Relaxed structures from a DFT study of the Σ43 (335)[1-10] symmetric tilt grain boundary in fluorite NiSi2

They can include metastable forms and reference structures, such as a clean host or a free molecule. Learned potentials proposed many of the starting structures, and made any amorphous part.

One form of the boundary (30 Ni and 60 Si atoms), relaxed in r2SCAN:
90
Lattice="3.8085 0 0 -1.9043 12.4871 0 0 0 25.3657" pbc="T T T"
Si 0.87 3.853 0.422
Ni 0.862 6.189 0.544
Si 0.89 8.527 0.67
Si 2.795 0.673 1.173
Ni 2.777 3 1.464
Si 2.765 5.334 1.567
Si -1.021 9.978 1.911
Ni -1.01 12.297 2.198
Si 0.874 2.109 2.473
Si 0.824 6.819 2.8
Ni 0.891 9.136 2.851
Si 0.898 11.409 3.267
Si 2.764 3.63 3.719
Ni 2.738 5.936 3.738
Si -1.105 8.269 3.972
Si 0.862 0.293 4.547
Ni 0.864 2.656 4.708
Si 0.838 5.109 4.766
Si 0.374 9.612 5.211
Ni 0.853 11.891 5.549
Si 2.778 1.765 5.684
Si 1.142 8.024 6.702
Si 1.016 3.492 6.858
Ni 1.096 5.752 6.872
Si -0.964 11.222 6.972
Si -0.795 6.647 7.735
Ni -0.811 8.982 7.691
Si 2.887 2.007 8.053
Ni 0.971 12.153 8.191
Si 1.083 9.852 8.579
Si 1.049 5.199 9.015
Ni 0.98 2.842 9.075
Si 0.982 0.477 9.21
Si -0.853 8.369 9.836
Ni -0.854 6.052 10.039
Si 2.903 3.727 10.109
Si 1.008 11.56 10.468
Ni 1.045 9.237 10.871
Si 1.048 6.921 11.007
Si 1.007 2.216 11.307
Ni -0.895 12.4 11.55
Si -0.864 10.095 11.869
Si 2.944 5.43 12.235
Ni 2.912 3.098 12.318
Si 2.914 0.78 12.606
Si 1.035 8.634 13.105
Ni 1.042 6.298 13.226
Si 1.014 3.96 13.353
Si -0.89 11.814 13.856
Ni -0.873 9.487 14.147
Si -0.861 7.153 14.25
Si 2.925 2.509 14.594
Ni 2.914 0.19 14.881
Si 1.03 10.378 15.156
Ni 1.013 3.351 15.534
Si 1.08 5.668 15.482
Si 1.006 1.078 15.95
Ni -0.833 6.551 16.42
Si -0.859 8.857 16.401
Si 3.009 4.218 16.655
Si 1.042 12.195 17.23
Si 1.066 7.378 17.449
Ni 1.04 9.831 17.39
Si 1.53 2.876 17.893
Ni 1.051 0.596 18.232
Si -0.874 10.722 18.367
Si 0.763 4.464 19.385
Si 0.889 8.995 19.541
Ni 0.808 6.735 19.555
Si 2.869 1.265 19.655
Ni 2.715 3.505 20.374
Si 2.699 5.84 20.418
Si -0.983 10.481 20.736
Ni 0.933 0.334 20.874
Si 0.822 2.635 21.261
Si 0.855 7.288 21.698
Ni 0.925 9.645 21.758
Si 0.922 12.01 21.893
Si 2.757 4.118 22.519
Ni 2.758 6.435 22.721
Si -0.998 8.76 22.792
Si 0.896 0.927 23.15
Ni 0.859 3.25 23.554
Si 0.856 5.566 23.69
Si 0.897 10.271 23.99
Ni 2.8 0.088 24.233
Si 2.768 2.392 24.552
Si -1.04 7.057 24.918
Ni -1.007 9.389 25.001
Si -1.009 11.707 25.289

One form of the boundary (30 Ni and 60 Si atoms), relaxed in r2SCAN:
90
Lattice="3.8085 0 0 -1.9043 12.4871 0 0 0 25.5179" pbc="T T T"
Ni 2.856 1.742 0.107
Si 2.856 4.055 0.263
Si -0.952 8.687 0.627
Ni -0.952 11.006 0.796
Si 0.952 0.822 1.09
Si 0.952 5.515 1.448
Ni 0.952 7.827 1.602
Si 0.952 10.14 1.887
Si 2.856 2.34 2.357
Ni 2.856 4.709 2.496
Si -0.952 7.079 2.806
Si -0.952 11.549 3.099
Ni 0.952 1.398 3.332
Si 0.952 3.774 3.48
Si 0.952 8.343 3.926
Ni 0.952 10.658 4.13
Si 2.856 0.517 4.455
Si 2.856 5.484 4.817
Si 0.952 2.016 5.55
Ni 0.952 6.789 5.545
Ni 0.952 4.323 5.626
Si -0.952 10.148 5.734
Si -0.952 7.796 6.347
Si 0.952 11.395 6.493
Ni 2.856 1.208 6.787
Si 2.856 3.541 6.78
Si 0.952 6.467 7.735
Si 0.952 1.842 8.095
Ni 0.952 4.186 8.076
Si -0.952 9.709 8.431
Ni -0.952 7.383 8.715
Si 2.856 5.07 8.952
Si 2.856 0.361 9.097
Ni 0.952 10.559 9.537
Si 0.952 8.269 9.678
Si 0.952 3.537 10.192
Ni 0.952 1.208 10.327
Si -0.952 11.378 10.539
Si -0.952 6.76 10.932
Ni 2.856 4.428 11.175
Si 2.856 2.078 11.314
Si 0.952 9.948 11.76
Ni 0.952 7.617 11.949
Si 0.952 5.295 12.17
Si 0.952 0.583 12.564
Ni -0.952 10.746 12.866
Si -0.952 8.432 13.022
Si 2.856 3.801 13.386
Ni 2.856 1.482 13.555
Si 0.952 11.665 13.849
Si 0.952 6.972 14.207
Ni 0.952 4.66 14.361
Si 0.952 2.348 14.646
Si -0.952 10.148 15.116
Ni -0.952 7.778 15.255
Si 2.856 5.408 15.565
Si 2.856 0.938 15.858
Ni 0.952 11.089 16.091
Si 0.952 8.713 16.239
Si 0.952 4.144 16.685
Ni 0.952 1.829 16.889
Si -0.952 11.97 17.214
Si -0.952 7.003 17.576
Ni 0.952 5.698 18.303
Si 0.952 10.471 18.309
Ni 0.952 8.164 18.385
Si 2.856 2.339 18.492
Si 2.856 4.691 19.106
Si 0.952 1.093 19.252
Si -0.952 8.946 19.539
Ni -0.952 11.279 19.546
Si 0.952 6.02 20.493
Ni 0.952 8.301 20.835
Si 0.952 10.645 20.854
Si 2.856 2.778 21.19
Ni 2.856 5.104 21.474
Si -0.952 7.417 21.711
Si -0.952 12.126 21.856
Ni 0.952 1.928 22.296
Si 0.952 4.219 22.437
Si 0.952 8.95 22.951
Ni 0.952 11.279 23.086
Si 2.856 1.109 23.298
Si 2.856 5.728 23.691
Ni -0.952 8.059 23.934
Si -0.952 10.409 24.073
Si 0.952 2.539 24.519
Ni 0.952 4.87 24.708
Si 0.952 7.192 24.929
Si 0.952 11.904 25.323

One form of the boundary (30 Ni and 60 Si atoms), relaxed in r2SCAN:
90
Lattice="3.8085 0 0 -1.9043 12.4871 0 0 0 25.2114" pbc="T T T"
Si 0.992 6.831 0.093
Ni 0.98 9.173 0.181
Si 0.974 11.485 0.411
Si 2.897 3.626 0.995
Ni 2.897 5.952 1.067
Si -0.923 8.278 1.196
Si 0.971 0.494 1.703
Ni 0.986 2.832 2.08
Si 1.024 5.184 2.241
Si 0.975 9.708 2.439
Ni 0.964 12.043 2.669
Si 2.887 1.903 3.054
Si -0.796 6.39 3.429
Ni -0.937 8.768 3.405
Si -0.953 11.169 3.716
Si 0.972 3.562 4.367
Si 1.047 8.122 4.585
Si 2.921 0.155 4.994
Ni 2.848 4.839 5.123
Ni 2.894 2.411 5.286
Si -0.482 9.567 5.603
Si 0.934 6.005 5.738
Ni -0.876 11.772 5.954
Si 0.992 1.544 6.206
Si 2.831 3.666 7.257
Ni 2.804 6.004 7.265
Si -1.07 8.268 7.349
Si 0.972 11.316 7.416
Si 0.878 6.859 8.232
Ni 0.872 9.179 8.299
Si 0.936 2.371 8.452
Ni -0.95 12.461 8.496
Si -1.021 10.135 9.082
Si 2.814 5.404 9.43
Si 2.85 0.717 9.619
Ni 2.842 3.067 9.572
Si 0.905 8.594 10.42
Ni 0.91 6.263 10.488
Si 0.93 3.953 10.589
Si -0.974 11.833 10.864
Ni -0.997 9.505 11.381
Si -0.995 7.157 11.471
Si 2.83 2.434 11.786
Ni 2.833 0.113 11.97
Si 0.91 10.292 12.413
Si 0.912 5.657 12.699
Ni 0.924 3.314 12.787
Si 0.93 1.002 13.016
Si -0.992 8.861 13.601
Ni -0.993 6.535 13.673
Si 2.827 4.209 13.802
Si 0.933 11.993 14.309
Ni 0.918 9.655 14.685
Si 0.88 7.303 14.847
Si 0.93 2.779 15.044
Ni 0.941 0.444 15.275
Si -0.983 10.584 15.66
Ni 2.841 3.719 16.011
Si 2.7 6.097 16.035
Si 2.857 1.318 16.322
Si 0.932 8.925 16.973
Si 0.857 4.365 17.191
Si -1.016 12.332 17.6
Ni -0.944 7.648 17.728
Ni -0.989 10.076 17.892
Si 2.387 2.92 18.209
Si 0.971 6.482 18.344
Ni 2.78 0.716 18.56
Si 0.912 10.944 18.812
Ni -0.9 6.483 19.87
Si -0.927 8.821 19.863
Si 0.932 1.171 20.022
Si 2.974 4.219 19.955
Si 1.026 5.629 20.837
Ni 1.032 3.308 20.905
Ni 2.854 0.026 21.102
Si 0.968 10.117 21.058
Si 2.925 2.352 21.687
Si -0.909 7.083 22.036
Ni -0.938 9.42 22.177
Si -0.946 11.77 22.224
Si 0.999 3.893 23.026
Ni 0.994 6.224 23.093
Si 0.974 8.534 23.195
Si 2.879 0.654 23.47
Ni 2.901 2.982 23.987
Si 2.899 5.33 24.077
Si -0.926 10.053 24.392
Ni -0.929 12.374 24.575
Si 0.995 2.195 25.019

One form of the boundary (60 Ni and 120 Si atoms), relaxed in r2SCAN:
180
Lattice="7.6171 0 0 -1.9043 12.4871 0 0 0 25.2562" pbc="T T T"
Si 1.009 3.773 0.42
Si 4.816 3.781 0.414
Ni 1.015 6.096 0.549
Ni 4.815 6.119 0.546
Si 1.008 8.444 0.66
Si 4.792 8.439 0.73
Si 2.903 0.585 1.145
Si 6.704 0.598 1.158
Ni 2.913 2.908 1.415
Ni 6.717 2.924 1.422
Si 2.925 5.251 1.604
Si 6.722 5.258 1.595
Si -0.951 9.939 1.908
Si 2.908 9.88 1.926
Ni 2.905 12.224 2.167
Ni -0.917 12.269 2.19
Si 4.815 2.038 2.459
Si 1.003 2.084 2.468
Si 4.821 6.71 2.827
Si 1.051 6.789 2.786
Ni 0.936 9.11 2.786
Ni 4.806 9.041 2.915
Si 0.994 11.35 3.225
Si 4.805 11.315 3.272
Si 2.986 3.527 3.693
Si 6.65 3.538 3.696
Ni -0.867 5.88 3.757
Ni 2.897 5.863 3.774
Si -0.803 8.209 3.941
Si 1.04 0.247 4.524
Si 4.853 0.182 4.523
Si 3.433 8.065 4.609
Ni 4.815 2.478 4.68
Ni 1.014 2.632 4.687
Si 1.006 5.017 4.71
Si 1.544 9.495 5.01
Si 5.392 9.392 5.459
Ni 1.041 11.81 5.496
Ni 4.891 11.804 5.518
Si 2.914 1.686 5.648
Si 6.723 1.687 5.645
Si 3.335 5.651 5.949
Si 6.029 5.687 5.862
Si 4.722 3.786 6.617
Ni 4.583 7.54 6.645
Si 0.764 8.16 6.692
Si 0.88 3.516 6.797
Ni 0.797 5.823 6.818
Si 2.896 11.287 6.915
Si -0.929 11.279 6.957
Ni -1.121 9.067 7.633
Ni 2.731 9.097 7.657
Si 6.529 6.827 7.821
Si 2.645 6.87 7.819
Si 2.846 2.067 7.987
Si 6.64 2.088 7.989
Ni 0.944 12.207 8.141
Ni 4.768 12.246 8.134
Si 0.821 9.938 8.515
Si 4.634 9.929 8.526
Ni 4.74 3.024 8.902
Si 4.715 5.364 8.874
Ni 0.944 2.929 9.006
Si 0.902 5.275 8.991
Si 0.944 0.577 9.144
Si 4.747 0.607 9.106
Si -1.037 8.492 9.819
Si 2.808 8.495 9.821
Si 2.832 3.811 10.036
Ni 2.82 6.138 9.982
Ni 6.626 6.136 10.01
Si 6.634 3.805 10.051
Si 4.725 11.643 10.398
Si 0.918 11.653 10.412
Ni 0.888 9.329 10.802
Ni 4.698 9.333 10.841
Si 0.911 7.01 10.973
Si 4.71 7.007 10.976
Si 0.917 2.313 11.239
Si 4.719 2.341 11.2
Ni 0.915 0.011 11.471
Ni 4.727 0.036 11.45
Si -1.011 10.195 11.809
Si 2.796 10.21 11.801
Ni 2.802 3.19 12.245
Si 2.806 5.509 12.183
Si 6.606 5.502 12.202
Ni 6.638 3.174 12.269
Si 2.817 0.885 12.547
Si 6.631 0.854 12.547
Si 0.897 8.706 13.042
Si 4.704 8.714 13.048
Ni 0.898 6.368 13.174
Ni 4.698 6.391 13.177
Si 4.704 4.043 13.288
Si 0.921 4.049 13.358
Si -0.992 11.889 13.786
Si 2.81 11.902 13.773
Ni 2.8 9.579 14.043
Ni -1.004 9.563 14.05
Si -1.009 7.229 14.223
Si 2.788 7.236 14.232
Si 6.664 2.548 14.536
Si 2.805 2.608 14.554
Ni 6.63 0.218 14.818
Ni 2.808 0.263 14.795
Si 0.898 10.449 15.087
Si 4.709 10.403 15.096
Ni 4.777 3.377 15.414
Si 4.662 5.698 15.415
Ni 0.907 3.446 15.543
Si 0.891 5.777 15.455
Si 4.719 1.138 15.853
Si 0.907 1.172 15.9
Si -0.937 8.949 16.324
Si 2.726 8.961 16.321
Ni 2.816 6.624 16.402
Ni 6.579 6.607 16.385
Si 6.516 4.278 16.569
Si 2.28 4.423 17.237
Si 4.672 12.241 17.152
Si 0.86 12.305 17.151
Si 4.707 7.47 17.338
Ni 4.699 9.855 17.315
Ni 0.898 10.009 17.308
Si 4.169 2.992 17.638
Ni 0.822 0.683 18.146
Ni 4.672 0.677 18.124
Si 0.321 3.095 18.087
Si -1.01 10.8 18.273
Si 2.798 10.802 18.276
Si -0.316 6.8 18.49
Si 2.378 6.837 18.577
Si 0.991 8.701 19.245
Si 4.949 4.327 19.32
Ni 1.129 4.947 19.273
Ni 4.916 6.664 19.446
Si 4.833 8.971 19.425
Si 2.817 1.2 19.543
Si 6.642 1.208 19.585
Ni 2.982 3.39 20.285
Ni 6.834 3.42 20.261
Si 3.068 5.617 20.447
Si -0.817 5.66 20.449
Si -0.927 10.399 20.618
Si 2.866 10.42 20.615
Ni 0.945 0.241 20.762
Ni 4.769 0.28 20.769
Si 4.891 2.549 21.143
Si 1.079 2.558 21.154
Si 0.998 7.123 21.502
Ni 0.973 9.464 21.531
Si 4.811 7.212 21.62
Ni 4.769 9.558 21.634
Si 0.965 11.88 21.734
Si 4.769 11.91 21.772
Si 2.905 3.992 22.449
Si 6.75 3.996 22.447
Ni 2.893 6.349 22.61
Ni -0.913 6.351 22.639
Si -0.921 8.682 22.679
Si 2.881 8.676 22.664
Si 0.988 0.844 23.026
Si 4.794 0.834 23.04
Ni 4.825 3.158 23.431
Ni 1.015 3.154 23.469
Si 1.003 5.48 23.605
Si 4.802 5.477 23.602
Si 0.994 10.146 23.828
Si 4.796 10.174 23.867
Ni 0.986 12.451 24.078
Ni 4.798 12.476 24.099
Si 2.916 2.277 24.429
Si 6.723 2.292 24.437
Si -0.893 6.985 24.83
Si 2.907 6.978 24.811
Ni -0.925 9.313 24.897
Ni 2.911 9.297 24.874
Si -0.918 11.634 25.175
Si 2.896 11.602 25.175

The cleaved cell (30 Ni and 60 Si atoms), relaxed in r2SCAN:
90
Lattice="3.8085 0 0 -1.9043 12.4871 0 0 0 38.3657" pbc="T T F"
Si 1.02 8.009 7.011
Ni 1.019 5.709 7.215
Si 1.018 3.393 7.33
Si -0.886 11.284 7.81
Si -0.885 6.614 8.012
Ni -0.885 8.976 7.992
Si 2.923 2.05 8.318
Ni 1.019 12.203 8.763
Si 1.019 9.877 8.9
Si 1.023 5.12 9.328
Ni 1.02 2.837 9.641
Si 1.019 0.534 9.755
Si -0.884 8.35 10.149
Ni -0.88 6.026 10.354
Si 2.924 3.692 10.559
Si 1.016 11.564 10.972
Ni 1.02 9.222 11.204
Si 1.023 6.889 11.339
Si 1.02 2.214 11.806
Ni -0.889 12.383 12.075
Si -0.885 10.074 12.239
Si 2.93 5.413 12.575
Ni 2.924 3.09 12.812
Si 2.919 0.771 13.086
Si 1.019 8.615 13.454
Ni 1.027 6.286 13.586
Si 1.021 3.962 13.803
Si -0.893 11.795 14.327
Ni -0.888 9.462 14.519
Si -0.877 7.133 14.615
Si 2.923 2.5 15.059
Ni 2.913 0.175 15.353
Si 1.016 10.351 15.546
Si 1.058 5.661 15.86
Ni 1.011 3.341 15.992
Si 1.003 1.065 16.394
Ni -0.858 6.536 16.793
Si -0.879 8.834 16.787
Si 3.002 4.218 17.088
Si 1.029 12.182 17.675
Ni 1.022 9.812 17.783
Si 1.04 7.346 17.856
Si 1.512 2.879 18.329
Ni 1.036 0.591 18.663
Si -0.891 10.705 18.771
Si 0.765 4.476 19.814
Si 0.895 8.994 19.947
Ni 0.821 6.741 19.987
Si 2.86 1.26 20.08
Ni 2.713 3.511 20.786
Si 2.708 5.85 20.855
Si -0.993 10.486 21.151
Ni 0.924 0.333 21.279
Si 0.819 2.636 21.671
Si 0.858 7.284 22.139
Ni 0.912 9.645 22.17
Si 0.913 12.014 22.293
Si 2.755 4.119 22.936
Ni 2.763 6.432 23.174
Si -1.009 8.761 23.216
Si 0.886 0.932 23.543
Ni 0.856 3.247 23.953
Si 0.859 5.561 24.153
Si 0.885 10.271 24.41
Ni 2.787 0.094 24.598
Si 2.765 2.404 24.963
Si -1.036 7.047 25.382
Ni -1.02 9.389 25.425
Si -1.022 11.715 25.662
Si 0.865 3.86 26.198
Ni 0.868 6.175 26.384
Si 0.88 8.514 26.48
Si 2.78 0.693 26.905
Ni 2.77 3.016 27.222
Si 2.773 5.357 27.465
Si -1.027 9.989 27.703
Ni -1.029 12.321 27.892
Si 0.867 2.142 28.247
Ni 0.877 9.13 28.634
Si 0.871 6.825 28.668
Si 0.875 11.411 28.934
Si 2.774 3.677 29.511
Ni 2.775 6.002 29.667
Si -1.029 8.349 30.012
Si 0.873 0.415 30.272
Ni 0.87 2.773 30.41
Si 0.871 5.077 30.616
Si 0.876 9.693 30.943
Ni 0.873 11.993 31.052
Si 2.776 1.786 31.355
